Relaxed structures from a DFT study of these cases:
- MoO2Cl2 adsorbed on a full inhibitor layer of pyrrole (bound by pyrrole → C4H4N* + ½ H2; 3.9 per nm²) on bare TiN(100)
- the reaction [C4H4N]* + MoO2Cl2 → Cl* + [C4H4N]MoO2Cl* at a full inhibitor layer of pyrrole (bound by pyrrole → C4H4N* + ½ H2; 3.9 per nm²) on bare TiN(100)
- MoO2Cl2 adsorbed on a full inhibitor layer of pyrrole (bound by pyrrole → C4H4N* + ½ H2; 3.9 per nm²), less one molecule per cell, on bare TiN(100)
- the reaction [C4H4N]* + MoO2Cl2 → Cl* + [C4H4N]MoO2Cl* at a full inhibitor layer of pyrrole (bound by pyrrole → C4H4N* + ½ H2; 3.9 per nm²), less one molecule per cell, on bare TiN(100)

They can include metastable forms and reference structures, such as a clean host or a free molecule. Learned potentials proposed many of the starting structures, and made any amorphous part.

A slab (C24Cl2H24MoN86O2Ti80), relaxed in r2SCAN+rVV10 with the first 80 atoms held:
219
Lattice="13.3585 0 0 0 13.3585 0 0 0 25" pbc="T T F"
N 0 0 6
N 6.679 0 6
Ti 4.676 0.668 6
Ti 11.355 0.668 6
N 2.672 1.336 6
N 9.351 1.336 6
Ti 0.668 2.004 6
Ti 7.347 2.004 6
N 5.343 2.672 6
N 12.023 2.672 6
Ti 3.34 3.34 6
Ti 10.019 3.34 6
N 1.336 4.008 6
N 8.015 4.008 6
Ti 6.011 4.676 6
Ti 12.691 4.676 6
N 4.008 5.343 6
N 10.687 5.343 6
Ti 2.004 6.011 6
Ti 8.683 6.011 6
N 0 6.679 6
N 6.679 6.679 6
Ti 4.676 7.347 6
Ti 11.355 7.347 6
N 2.672 8.015 6
N 9.351 8.015 6
Ti 0.668 8.683 6
Ti 7.347 8.683 6
N 5.343 9.351 6
N 12.023 9.351 6
Ti 3.34 10.019 6
Ti 10.019 10.019 6
N 1.336 10.687 6
N 8.015 10.687 6
Ti 6.011 11.355 6
Ti 12.691 11.355 6
N 4.008 12.023 6
N 10.687 12.023 6
Ti 2.004 12.691 6
Ti 8.683 12.691 6
Ti 0 0 8.112
Ti 6.679 0 8.112
N 4.676 0.668 8.112
N 11.355 0.668 8.112
Ti 2.672 1.336 8.112
Ti 9.351 1.336 8.112
N 0.668 2.004 8.112
N 7.347 2.004 8.112
Ti 5.343 2.672 8.112
Ti 12.023 2.672 8.112
N 3.34 3.34 8.112
N 10.019 3.34 8.112
Ti 1.336 4.008 8.112
Ti 8.015 4.008 8.112
N 6.011 4.676 8.112
N 12.691 4.676 8.112
Ti 4.008 5.343 8.112
Ti 10.687 5.343 8.112
N 2.004 6.011 8.112
N 8.683 6.011 8.112
Ti 0 6.679 8.112
Ti 6.679 6.679 8.112
N 4.676 7.347 8.112
N 11.355 7.347 8.112
Ti 2.672 8.015 8.112
Ti 9.351 8.015 8.112
N 0.668 8.683 8.112
N 7.347 8.683 8.112
Ti 5.343 9.351 8.112
Ti 12.023 9.351 8.112
N 3.34 10.019 8.112
N 10.019 10.019 8.112
Ti 1.336 10.687 8.112
Ti 8.015 10.687 8.112
N 6.011 11.355 8.112
N 12.691 11.355 8.112
Ti 4.008 12.023 8.112
Ti 10.687 12.023 8.112
N 2.004 12.691 8.112
N 8.683 12.691 8.112
Ti 4.664 0.707 10.229
Ti 11.357 0.693 10.214
Ti 7.343 2.003 10.223
Ti 3.339 3.308 10.225
Ti 10.022 3.329 10.232
Ti 6.001 4.643 10.224
Ti 12.681 4.668 10.24
Ti 1.999 6.01 10.191
Ti 8.693 6.03 10.224
N 6.68 6.673 10.246
Ti 11.359 7.342 10.218
Ti 4.692 7.392 10.239
N 2.676 8.013 10.246
Ti 0.673 8.688 10.223
Ti 7.352 8.684 10.229
N 12.026 9.354 10.247
Ti 3.322 10.019 10.233
Ti 10.013 9.996 10.231
N 8.016 10.687 10.244
Ti 6.002 11.319 10.233
Ti 12.711 11.365 10.214
N 4.007 12.029 10.25
N 10.687 12.022 10.246
Ti 1.999 12.7 10.218
Ti 8.688 12.705 10.188
N 6.668 13.351 10.25
N 13.352 13.357 10.229
N 2.67 1.333 10.254
N 9.35 1.339 10.264
N 5.345 2.671 10.261
N 12.028 2.678 10.274
N 1.334 4.004 10.266
N 8.018 4.01 10.253
N 4.014 5.347 10.253
N 10.683 5.342 10.263
N -0.001 6.677 10.26
N 9.356 8.014 10.262
N 5.341 9.354 10.26
N 1.338 10.69 10.258
Ti 0.672 1.999 10.362
N 2.045 6.004 12.196
Ti 6.697 6.693 12.245
Ti 4.005 12.012 12.241
N 8.669 12.652 12.191
N 11.342 0.68 12.27
N 7.366 1.989 12.305
N 9.98 3.343 12.34
N 3.347 3.359 12.33
Ti 7.999 3.985 12.265
Ti 1.352 4.083 12.329
N 6.012 4.693 12.327
N 12.672 4.69 12.329
Ti 4.027 5.361 12.251
Ti 10.658 5.367 12.313
N 8.656 5.994 12.291
N 11.392 7.359 12.3
Ti 2.673 8.003 12.276
N 0.67 8.668 12.281
N 7.362 8.685 12.344
Ti 12.039 9.354 12.272
N 3.314 10.027 12.342
Ti 8.016 10.684 12.258
N 12.663 11.349 12.267
N 6.016 11.365 12.33
Ti 10.646 12.02 12.282
N 2.018 12.667 12.308
Ti 6.705 13.355 12.258
N 4.681 0.665 12.373
Ti 9.35 1.33 12.413
N 0.676 1.998 12.375
Ti 0.003 6.695 12.393
N 4.685 7.35 12.38
Ti 9.389 8.032 12.434
N 10.025 10.02 12.366
Ti 13.334 13.342 12.357
Ti 5.34 2.687 12.488
Ti 12.004 2.676 12.462
Ti 5.347 9.365 12.475
Ti 1.312 10.692 12.481
Ti 2.708 1.338 12.581
O 13.326 0.029 14.352
N 9.281 0.578 14.416
O 2.482 1.398 14.381
N 0.656 6.462 14.423
N 9.608 7.555 14.449
H 12.036 10.396 14.398
Mo 0.575 1.692 14.463
N 5.608 2.822 14.513
N 5.314 9.608 14.511
N 0.833 10.557 14.454
H 7.034 4.442 14.552
H 11.36 6.315 14.605
H 11.228 13.052 14.65
C 0.943 5.147 14.741
C 1.792 7.166 14.722
H 1.788 8.252 14.699
H 5.14 11.743 14.713
C 10.158 12.887 14.652
C 8.049 0.126 14.792
H 7.196 0.798 14.799
H 0.126 4.447 14.829
C 10.29 6.385 14.771
Cl 11.758 2.75 14.869
C 12.954 10.146 14.921
H 7.704 8.301 15.039
C 6.636 3.572 15.059
C 8.418 7.493 15.113
H 5.455 7.58 15.143
C 2.249 5.024 15.226
C 2.791 6.321 15.208
C 5.115 10.781 15.209
C 9.467 11.79 15.171
H 4.391 1.264 15.331
C 8.114 12.167 15.254
C 5.295 8.603 15.448
H 2.756 10.633 15.377
C 5.21 1.944 15.499
C 1.708 10.406 15.497
H 9.904 10.862 15.514
H 2.708 4.126 15.615
C 9.521 5.618 15.643
H 3.746 6.629 15.595
H 7.304 11.589 15.672
C 8.323 6.323 15.858
H 9.823 4.685 16.095
C 13.058 9.74 16.239
C 6.884 3.171 16.356
H 7.502 6.039 16.499
C 5.963 2.135 16.639
C 1.051 9.913 16.609
C 4.983 10.523 16.556
Cl 0.959 2.128 16.728
C 5.102 9.119 16.712
H 12.248 9.396 16.863
H 7.621 3.586 17.025
H 4.816 11.255 17.331
H 5.855 1.597 17.568
H 5.058 8.56 17.633
H 1.498 9.707 17.569

A slab (C24Cl2H24MoN86O2Ti80), relaxed in r2SCAN+rVV10 with the first 80 atoms held:
219
Lattice="13.3585 0 0 0 13.3585 0 0 0 25" pbc="T T F"
N 0 0 6
N 6.679 0 6
Ti 4.676 0.668 6
Ti 11.355 0.668 6
N 2.672 1.336 6
N 9.351 1.336 6
Ti 0.668 2.004 6
Ti 7.347 2.004 6
N 5.343 2.672 6
N 12.023 2.672 6
Ti 3.34 3.34 6
Ti 10.019 3.34 6
N 1.336 4.008 6
N 8.015 4.008 6
Ti 6.011 4.676 6
Ti 12.691 4.676 6
N 4.008 5.343 6
N 10.687 5.343 6
Ti 2.004 6.011 6
Ti 8.683 6.011 6
N 0 6.679 6
N 6.679 6.679 6
Ti 4.676 7.347 6
Ti 11.355 7.347 6
N 2.672 8.015 6
N 9.351 8.015 6
Ti 0.668 8.683 6
Ti 7.347 8.683 6
N 5.343 9.351 6
N 12.023 9.351 6
Ti 3.34 10.019 6
Ti 10.019 10.019 6
N 1.336 10.687 6
N 8.015 10.687 6
Ti 6.011 11.355 6
Ti 12.691 11.355 6
N 4.008 12.023 6
N 10.687 12.023 6
Ti 2.004 12.691 6
Ti 8.683 12.691 6
Ti 0 0 8.112
Ti 6.679 0 8.112
N 4.676 0.668 8.112
N 11.355 0.668 8.112
Ti 2.672 1.336 8.112
Ti 9.351 1.336 8.112
N 0.668 2.004 8.112
N 7.347 2.004 8.112
Ti 5.343 2.672 8.112
Ti 12.023 2.672 8.112
N 3.34 3.34 8.112
N 10.019 3.34 8.112
Ti 1.336 4.008 8.112
Ti 8.015 4.008 8.112
N 6.011 4.676 8.112
N 12.691 4.676 8.112
Ti 4.008 5.343 8.112
Ti 10.687 5.343 8.112
N 2.004 6.011 8.112
N 8.683 6.011 8.112
Ti 0 6.679 8.112
Ti 6.679 6.679 8.112
N 4.676 7.347 8.112
N 11.355 7.347 8.112
Ti 2.672 8.015 8.112
Ti 9.351 8.015 8.112
N 0.668 8.683 8.112
N 7.347 8.683 8.112
Ti 5.343 9.351 8.112
Ti 12.023 9.351 8.112
N 3.34 10.019 8.112
N 10.019 10.019 8.112
Ti 1.336 10.687 8.112
Ti 8.015 10.687 8.112
N 6.011 11.355 8.112
N 12.691 11.355 8.112
Ti 4.008 12.023 8.112
Ti 10.687 12.023 8.112
N 2.004 12.691 8.112
N 8.683 12.691 8.112
N 13.356 0 10.25
Ti 4.682 0.698 10.238
Ti 11.336 0.655 10.23
N 2.668 1.338 10.249
Ti 0.663 2.015 10.249
Ti 7.354 2.003 10.228
N 12.02 2.671 10.244
Ti 3.346 3.338 10.228
Ti 10.015 3.318 10.212
N 8.014 4.01 10.238
Ti 5.998 4.64 10.228
Ti 12.692 4.688 10.22
N 10.681 5.345 10.245
N 4.009 5.352 10.246
Ti 1.988 6.003 10.213
Ti 8.675 6.029 10.208
Ti 4.697 7.376 10.237
Ti 11.375 7.359 10.221
N 2.674 8.012 10.248
N 9.353 8.019 10.24
Ti 0.661 8.681 10.237
Ti 7.343 8.715 10.225
Ti 3.339 10.021 10.226
Ti 6.022 11.318 10.231
Ti 12.69 11.342 10.238
Ti 1.998 12.68 10.191
Ti 8.691 12.683 10.244
N 9.347 1.329 10.259
N 5.346 2.669 10.255
N 1.334 4.007 10.258
N 0.003 6.68 10.263
N 6.678 6.678 10.255
N 5.339 9.354 10.259
N 12.018 9.353 10.255
Ti 10.008 10.018 10.256
N 1.335 10.682 10.262
N 8.02 10.692 10.263
N 4.016 12.03 10.255
N 10.688 12.014 10.256
N 6.678 13.351 10.251
Ti 6.687 0.008 12.242
Ti 8.011 4.007 12.238
Ti 4.011 5.336 12.239
N 2.021 12.726 12.207
N 11.366 0.657 12.307
Ti 2.669 1.349 12.262
N 7.363 1.999 12.345
Ti 12.002 2.668 12.267
N 3.328 3.349 12.348
N 10.009 3.376 12.277
Ti 1.33 4.012 12.329
N 12.646 4.668 12.291
Ti 10.658 5.357 12.258
N 2.04 6.006 12.264
N 8.675 6.002 12.276
Ti 6.697 6.671 12.276
N 11.368 7.332 12.305
Ti 2.668 8.015 12.252
Ti 9.351 7.987 12.3
N 7.337 8.666 12.277
Ti 12.067 9.322 12.343
N 3.323 10.022 12.31
N 12.692 11.345 12.298
Ti 3.976 12.035 12.269
Ti 10.685 12.038 12.34
N 8.671 12.72 12.331
Ti 0.04 13.356 12.291
N 4.671 0.663 12.353
N 0.66 2.01 12.395
N 6.013 4.68 12.36
Ti 13.35 6.638 12.416
N 4.677 7.336 12.355
N 0.69 8.678 12.366
N 10.036 10 12.354
Ti 1.326 10.687 12.413
N 6.008 11.364 12.363
Ti 9.361 1.353 12.459
Ti 5.334 2.667 12.468
Ti 5.334 9.356 12.474
Ti 7.996 10.671 12.554
O 8.194 10.439 14.334
N 9.793 1.678 14.447
N 1.404 11.365 14.423
H 11.942 1.531 14.468
N 5.34 2.615 14.514
N 0.395 6.128 14.466
N 5.218 9.376 14.52
H 13.288 4.03 14.57
N 9.231 7.796 14.604
C 0.7 4.781 14.682
H 4.136 7.546 14.744
H 12.878 12.353 14.66
C 0.597 12.459 14.682
Cl 12.099 9.236 14.839
H 3.466 11.001 14.812
C 2.661 11.725 14.822
H 5.608 0.522 14.889
C 11.059 1.954 14.934
C 10.054 6.694 14.887
H 11.128 6.798 14.867
C 7.923 7.372 14.891
H 7.118 8.093 14.88
Cl 10.533 12.096 14.87
H 5.082 4.689 14.971
C 1.39 6.828 15.072
H 1.391 7.912 15.055
H 6.171 11.194 15.127
C 1.349 0.134 15.24
C 4.494 8.437 15.232
Mo 9.77 9.807 15.181
C 5.52 1.512 15.317
H 7.847 1.952 15.276
C 9.292 5.625 15.286
C 7.936 6.059 15.299
C 2.674 13.026 15.326
C 8.914 2.043 15.424
C 5.233 3.692 15.363
C 1.871 4.669 15.43
C 5.585 10.345 15.432
H 0.962 1.075 15.608
H 9.664 4.657 15.588
H 7.086 5.478 15.624
C 2.321 5.977 15.667
H 3.514 0.186 15.762
H 2.323 3.756 15.791
C 10.966 2.454 16.227
H 3.189 6.264 16.239
C 9.594 2.5 16.542
C 5.528 1.879 16.646
C 4.411 8.801 16.558
C 5.338 3.284 16.676
C 5.116 10.023 16.685
O 9.56 9.714 16.818
H 11.794 2.711 16.871
H 3.914 8.256 17.346
H 5.661 1.22 17.49
H 9.144 2.832 17.466
H 5.285 3.916 17.549
H 5.264 10.599 17.586

A slab (C24Cl2H24MoN86O2Ti80, net moment 0.8 μB), relaxed in r2SCAN+rVV10 with the first 80 atoms held:
219
Lattice="13.3585 0 0 0 13.3585 0 0 0 25" pbc="T T F"
N 0 0 6
N 6.679 0 6
Ti 4.676 0.668 6
Ti 11.355 0.668 6
N 2.672 1.336 6
N 9.351 1.336 6
Ti 0.668 2.004 6
Ti 7.347 2.004 6
N 5.343 2.672 6
N 12.023 2.672 6
Ti 3.34 3.34 6
Ti 10.019 3.34 6
N 1.336 4.008 6
N 8.015 4.008 6
Ti 6.011 4.676 6
Ti 12.691 4.676 6
N 4.008 5.343 6
N 10.687 5.343 6
Ti 2.004 6.011 6
Ti 8.683 6.011 6
N 0 6.679 6
N 6.679 6.679 6
Ti 4.676 7.347 6
Ti 11.355 7.347 6
N 2.672 8.015 6
N 9.351 8.015 6
Ti 0.668 8.683 6
Ti 7.347 8.683 6
N 5.343 9.351 6
N 12.023 9.351 6
Ti 3.34 10.019 6
Ti 10.019 10.019 6
N 1.336 10.687 6
N 8.015 10.687 6
Ti 6.011 11.355 6
Ti 12.691 11.355 6
N 4.008 12.023 6
N 10.687 12.023 6
Ti 2.004 12.691 6
Ti 8.683 12.691 6
Ti 0 0 8.112
Ti 6.679 0 8.112
N 4.676 0.668 8.112
N 11.355 0.668 8.112
Ti 2.672 1.336 8.112
Ti 9.351 1.336 8.112
N 0.668 2.004 8.112
N 7.347 2.004 8.112
Ti 5.343 2.672 8.112
Ti 12.023 2.672 8.112
N 3.34 3.34 8.112
N 10.019 3.34 8.112
Ti 1.336 4.008 8.112
Ti 8.015 4.008 8.112
N 6.011 4.676 8.112
N 12.691 4.676 8.112
Ti 4.008 5.343 8.112
Ti 10.687 5.343 8.112
N 2.004 6.011 8.112
N 8.683 6.011 8.112
Ti 0 6.679 8.112
Ti 6.679 6.679 8.112
N 4.676 7.347 8.112
N 11.355 7.347 8.112
Ti 2.672 8.015 8.112
Ti 9.351 8.015 8.112
N 0.668 8.683 8.112
N 7.347 8.683 8.112
Ti 5.343 9.351 8.112
Ti 12.023 9.351 8.112
N 3.34 10.019 8.112
N 10.019 10.019 8.112
Ti 1.336 10.687 8.112
Ti 8.015 10.687 8.112
N 6.011 11.355 8.112
N 12.691 11.355 8.112
Ti 4.008 12.023 8.112
Ti 10.687 12.023 8.112
N 2.004 12.691 8.112
N 8.683 12.691 8.112
N 13.357 0 10.25
Ti 4.682 0.699 10.236
Ti 11.337 0.655 10.231
N 2.669 1.338 10.249
Ti 0.664 2.014 10.249
Ti 7.354 2.002 10.229
N 12.02 2.671 10.244
Ti 3.347 3.338 10.227
Ti 10.014 3.317 10.212
N 8.014 4.01 10.239
Ti 5.999 4.641 10.229
Ti 12.692 4.688 10.22
N 10.681 5.344 10.244
N 4.009 5.352 10.246
Ti 1.989 6.003 10.212
Ti 8.676 6.03 10.21
Ti 4.697 7.376 10.238
Ti 11.374 7.359 10.22
N 2.674 8.011 10.248
N 9.353 8.019 10.238
Ti 0.66 8.681 10.238
Ti 7.342 8.711 10.221
Ti 3.338 10.02 10.225
Ti 6.021 11.318 10.232
Ti 12.69 11.343 10.237
Ti 1.998 12.68 10.193
Ti 8.693 12.688 10.238
N 9.347 1.329 10.26
N 5.346 2.67 10.254
N 1.334 4.007 10.258
N 0.003 6.679 10.261
N 6.677 6.678 10.254
N 5.338 9.354 10.257
N 12.017 9.353 10.252
Ti 10.009 10.017 10.263
N 1.335 10.682 10.262
N 8.021 10.692 10.27
N 4.015 12.03 10.254
N 10.688 12.014 10.253
N 6.678 13.35 10.25
Ti 6.685 0.007 12.241
Ti 8.012 4.007 12.238
Ti 4.01 5.337 12.239
N 2.023 12.726 12.211
N 11.367 0.658 12.31
Ti 2.671 1.349 12.261
N 7.363 1.999 12.345
Ti 12.003 2.666 12.266
N 3.328 3.349 12.346
N 10.009 3.375 12.278
Ti 1.329 4.012 12.327
N 12.647 4.667 12.292
Ti 10.659 5.356 12.255
N 2.04 6.005 12.263
N 8.676 6.001 12.281
Ti 6.696 6.671 12.274
N 11.369 7.331 12.307
Ti 2.668 8.015 12.252
Ti 9.352 7.988 12.297
N 7.336 8.674 12.273
Ti 12.067 9.322 12.333
N 3.322 10.021 12.309
N 12.691 11.345 12.299
Ti 3.979 12.033 12.266
Ti 10.686 12.038 12.332
N 8.67 12.709 12.329
Ti 0.041 13.357 12.292
N 4.672 0.664 12.355
N 0.661 2.01 12.396
N 6.014 4.681 12.36
Ti 13.352 6.637 12.412
N 4.677 7.337 12.357
N 0.689 8.677 12.367
N 10.037 9.999 12.378
Ti 1.324 10.688 12.411
N 6.007 11.365 12.365
Ti 9.362 1.355 12.457
Ti 5.336 2.669 12.466
Ti 5.334 9.358 12.47
Ti 7.991 10.674 12.519
O 8.177 10.452 14.336
N 9.783 1.684 14.448
N 1.381 11.358 14.423
H 11.933 1.542 14.476
N 5.338 2.631 14.513
N 0.397 6.139 14.465
N 5.222 9.386 14.518
H 13.287 4.042 14.572
N 9.236 7.812 14.602
H 12.878 12.391 14.649
C 0.7 4.792 14.685
C 0.599 12.47 14.68
H 4.168 7.542 14.755
Cl 12.095 9.248 14.849
H 3.427 10.939 14.826
C 2.641 11.681 14.84
H 5.571 0.537 14.9
C 11.046 1.959 14.941
C 10.059 6.712 14.898
H 11.134 6.81 14.868
C 7.927 7.396 14.898
H 7.121 8.116 14.878
Cl 10.533 12.116 14.88
H 5.11 4.711 14.956
H 1.401 7.922 15.047
C 1.397 6.838 15.067
Mo 9.76 9.834 15.129
H 6.149 11.222 15.111
C 4.521 8.436 15.239
C 1.369 0.12 15.259
C 5.493 1.53 15.323
H 7.833 1.961 15.267
C 9.295 5.652 15.309
C 7.939 6.089 15.322
C 8.899 2.052 15.42
C 5.242 3.715 15.354
C 1.874 4.678 15.428
C 5.583 10.362 15.425
C 2.681 12.976 15.357
H 1.004 1.068 15.629
H 9.665 4.685 15.618
H 7.088 5.513 15.652
C 2.328 5.986 15.66
H 3.528 0.11 15.807
H 2.325 3.765 15.79
C 10.948 2.46 16.233
H 3.198 6.272 16.229
C 9.575 2.51 16.541
C 4.448 8.8 16.566
C 5.499 1.905 16.65
C 5.331 3.313 16.671
C 5.134 10.035 16.684
O 9.567 9.736 16.772
H 11.773 2.718 16.88
H 3.967 8.249 17.36
H 5.616 1.249 17.499
H 9.121 2.843 17.462
H 5.282 3.951 17.54
H 5.281 10.616 17.581

A slab (C24Cl2H24MoN86O2Ti80, net moment 0.8 μB), relaxed in r2SCAN+rVV10 with the first 80 atoms held:
219
Lattice="13.3585 0 0 0 13.3585 0 0 0 25" pbc="T T F"
N 0 0 6
N 6.679 0 6
Ti 4.676 0.668 6
Ti 11.355 0.668 6
N 2.672 1.336 6
N 9.351 1.336 6
Ti 0.668 2.004 6
Ti 7.347 2.004 6
N 5.343 2.672 6
N 12.023 2.672 6
Ti 3.34 3.34 6
Ti 10.019 3.34 6
N 1.336 4.008 6
N 8.015 4.008 6
Ti 6.011 4.676 6
Ti 12.691 4.676 6
N 4.008 5.343 6
N 10.687 5.343 6
Ti 2.004 6.011 6
Ti 8.683 6.011 6
N 0 6.679 6
N 6.679 6.679 6
Ti 4.676 7.347 6
Ti 11.355 7.347 6
N 2.672 8.015 6
N 9.351 8.015 6
Ti 0.668 8.683 6
Ti 7.347 8.683 6
N 5.343 9.351 6
N 12.023 9.351 6
Ti 3.34 10.019 6
Ti 10.019 10.019 6
N 1.336 10.687 6
N 8.015 10.687 6
Ti 6.011 11.355 6
Ti 12.691 11.355 6
N 4.008 12.023 6
N 10.687 12.023 6
Ti 2.004 12.691 6
Ti 8.683 12.691 6
Ti 0 0 8.112
Ti 6.679 0 8.112
N 4.676 0.668 8.112
N 11.355 0.668 8.112
Ti 2.672 1.336 8.112
Ti 9.351 1.336 8.112
N 0.668 2.004 8.112
N 7.347 2.004 8.112
Ti 5.343 2.672 8.112
Ti 12.023 2.672 8.112
N 3.34 3.34 8.112
N 10.019 3.34 8.112
Ti 1.336 4.008 8.112
Ti 8.015 4.008 8.112
N 6.011 4.676 8.112
N 12.691 4.676 8.112
Ti 4.008 5.343 8.112
Ti 10.687 5.343 8.112
N 2.004 6.011 8.112
N 8.683 6.011 8.112
Ti 0 6.679 8.112
Ti 6.679 6.679 8.112
N 4.676 7.347 8.112
N 11.355 7.347 8.112
Ti 2.672 8.015 8.112
Ti 9.351 8.015 8.112
N 0.668 8.683 8.112
N 7.347 8.683 8.112
Ti 5.343 9.351 8.112
Ti 12.023 9.351 8.112
N 3.34 10.019 8.112
N 10.019 10.019 8.112
Ti 1.336 10.687 8.112
Ti 8.015 10.687 8.112
N 6.011 11.355 8.112
N 12.691 11.355 8.112
Ti 4.008 12.023 8.112
Ti 10.687 12.023 8.112
N 2.004 12.691 8.112
N 8.683 12.691 8.112
Ti 4.695 0.691 10.242
Ti 11.362 0.682 10.228
N 2.673 1.333 10.248
N 9.348 1.339 10.241
Ti 0.66 2.004 10.243
Ti 7.341 2.03 10.226
Ti 3.353 3.336 10.211
N 1.336 4.007 10.25
Ti 6.032 4.645 10.224
Ti 12.677 4.674 10.231
N 4.019 5.351 10.247
Ti 1.993 6.015 10.189
Ti 8.698 6.009 10.236
N 6.682 6.674 10.247
Ti 11.35 7.341 10.22
Ti 4.684 7.382 10.235
Ti 0.658 8.69 10.232
Ti 7.355 8.682 10.225
Ti 3.33 10.011 10.238
Ti 10.016 9.998 10.21
N 8.011 10.692 10.242
Ti 5.989 11.323 10.239
Ti 12.7 11.346 10.227
N 10.684 12.024 10.242
Ti 2 12.675 10.212
Ti 8.671 12.713 10.22
N 5.342 2.674 10.251
N 12.019 2.673 10.252
Ti 10.009 3.332 10.265
N 8.024 4.014 10.271
N 10.687 5.335 10.253
N 13.357 6.68 10.251
N 2.667 8.013 10.253
N 9.352 8.009 10.263
N 5.342 9.351 10.259
N 12.017 9.35 10.256
N 1.335 10.682 10.259
N 4.006 12.026 10.254
N 0.003 13.354 10.251
N 6.674 13.357 10.261
Ti 4.003 5.342 12.241
N 2.036 6 12.208
Ti 6.689 6.694 12.244
Ti 8.009 10.688 12.239
Ti 10.665 12.036 12.238
N 11.359 0.645 12.324
Ti 9.349 1.312 12.31
Ti 2.669 1.357 12.253
N 7.329 2.01 12.272
Ti 12.07 2.63 12.325
N 3.32 3.357 12.299
Ti 1.341 4.036 12.279
N 12.696 4.67 12.304
Ti 10.704 5.346 12.334
N 8.68 6.035 12.333
N 4.672 7.335 12.344
N 11.373 7.326 12.27
Ti 2.667 7.994 12.289
N 0.648 8.693 12.334
N 7.378 8.678 12.326
Ti 11.998 9.361 12.333
N 3.328 10.005 12.349
N 9.999 10.064 12.27
N 12.66 11.344 12.326
Ti 3.988 12.018 12.261
N 2.025 12.711 12.274
N 8.669 12.684 12.308
Ti 0.026 13.333 12.29
Ti 6.684 13.353 12.291
N 4.672 0.663 12.36
N 0.691 2 12.375
Ti 5.324 2.684 12.449
N 10.039 3.321 12.388
N 6.012 4.691 12.355
Ti 0.008 6.679 12.374
Ti 9.368 8.022 12.438
Ti 1.298 10.67 12.417
N 6.005 11.357 12.378
Ti 7.989 4.013 12.519
Ti 5.334 9.341 12.459
O 8.184 3.867 14.348
N 0.577 6.541 14.416
H 12.097 8.121 14.402
N 9.955 8.36 14.405
N 5.086 2.764 14.491
N 5.493 9.144 14.504
N 1.242 11.132 14.46
N 9.111 1.227 14.613
H 12.821 12.313 14.636
H 4.013 0.927 14.744
H 0.139 4.474 14.702
C 0.896 5.243 14.745
H 5.589 7.014 14.729
C 11.264 8.744 14.713
H 7.036 1.769 14.806
C 1.677 7.295 14.768
H 1.62 8.379 14.756
C 0.528 12.263 14.823
C 7.759 0.976 14.891
Cl 12.07 2.418 14.861
Cl 10.713 5.417 14.859
C 9.798 0.073 15.019
H 10.876 0.057 14.998
H 3.211 10.482 14.958
Mo 9.766 3.207 15.116
H 6.017 4.601 15.064
H 5.526 11.187 15.085
C 2.47 11.262 15.052
C 4.338 1.848 15.202
C 5.705 7.979 15.204
C 2.179 5.163 15.277
C 2.676 6.484 15.302
C 5.399 3.774 15.373
H 8.092 8.705 15.354
C 9.165 8.833 15.391
C 5.652 10.166 15.408
C 7.617 13.073 15.408
C 8.915 12.496 15.483
C 1.299 13.083 15.637
H 2.666 4.277 15.659
H 3.608 6.824 15.725
H 9.171 11.515 15.846
C 2.545 12.439 15.785
H 6.697 12.654 15.78
C 11.257 9.415 15.943
H 0.982 0.649 16.097
C 9.93 9.459 16.379
H 3.381 12.761 16.387
C 4.197 2.261 16.512
C 5.967 8.255 16.532
H 12.135 9.759 16.47
C 4.886 3.493 16.622
C 5.928 9.665 16.664
O 9.592 3.137 16.762
H 3.674 1.737 17.298
H 6.168 7.531 17.306
H 9.555 9.875 17.302
H 4.996 4.102 17.507
H 6.079 10.239 17.566
